Relaxed structures from a DFT study of a free-standing (110) film of 8 cation layers cut from monoclinic (P21/c) ZrO2; at +1.5% biaxial strain, bare

They can include metastable forms, forms that only their symmetry keeps from distorting, and reference structures, such as a clean host or a free molecule. Many lattices were held, and may come from another functional. Learned potentials proposed many of the starting structures, and made any amorphous part.

A bulk crystal (ZrO2), relaxed in r2SCAN+rVV10 with the lattice of the film's plane held:
{"group": "P-1", "cell": {"a": 5.17, "b": 5.228, "c": 5.371, "alpha": 90.27, "beta": 99.48, "gamma": 91.35}, "sites": [["O", "2i", 0.0658, 0.3271, 0.3488], ["O", "2i", 0.0665, 0.173, 0.8512], ["O", "2i", 0.4484, 0.7434, 0.9767], ["O", "2i", 0.4526, 0.7566, 0.4753], ["Zr", "2i", 0.2737, 0.4577, 0.7089], ["Zr", "2i", 0.2778, 0.0424, 0.2108]]}

A film (32 O and 16 Zr atoms), relaxed in r2SCAN+rVV10:
48
Lattice="5.3707 0 0 -0.8266 7.3922 0 0 0 26.9" pbc="T T F"
O 3.279 2.281 7.02
O 0.429 2.205 7.078
O 2.154 6.648 7.145
O -0.604 6.021 7.341
Zr 4.624 3.916 7.393
Zr 4.519 0.518 7.51
O 0.912 4.224 8.514
Zr 1.921 2.38 8.599
Zr 1.075 6.301 8.745
O 3.554 3.826 8.998
O 0.639 0.61 9.067
O 3.332 0.72 9.197
O 2.262 5.868 10.523
O -0.446 5.801 10.623
O 1.955 2.794 10.691
Zr 4.572 0.193 10.865
Zr 3.66 4.103 11.051
O 4.628 2.275 11.206
O 0.923 0.465 12.067
Zr 1.018 6.019 12.268
Zr 0.974 2.522 12.44
O 2.763 7.294 12.594
O -0.25 4.302 12.71
O 2.416 4.27 12.758
O 2.247 2.055 14.142
O 4.913 2.024 14.189
O 1.073 6.424 14.306
Zr 3.689 3.803 14.459
Zr 3.645 0.307 14.632
O 3.74 5.86 14.832
O 0.036 4.05 15.693
Zr 1.003 2.222 15.849
Zr 0.091 6.132 16.035
O 2.708 3.531 16.209
O 5.109 0.524 16.277
O 2.401 0.456 16.377
O 1.331 5.605 17.703
O 4.025 5.715 17.833
O 1.109 2.498 17.902
Zr 3.589 0.024 18.155
Zr 2.742 3.944 18.301
O 3.751 2.101 18.386
Zr 0.145 5.806 19.39
Zr 0.039 2.409 19.507
O 5.268 0.303 19.559
O 4.235 4.12 19.822
O 1.683 7.068 19.754
O 1.384 4.043 19.88
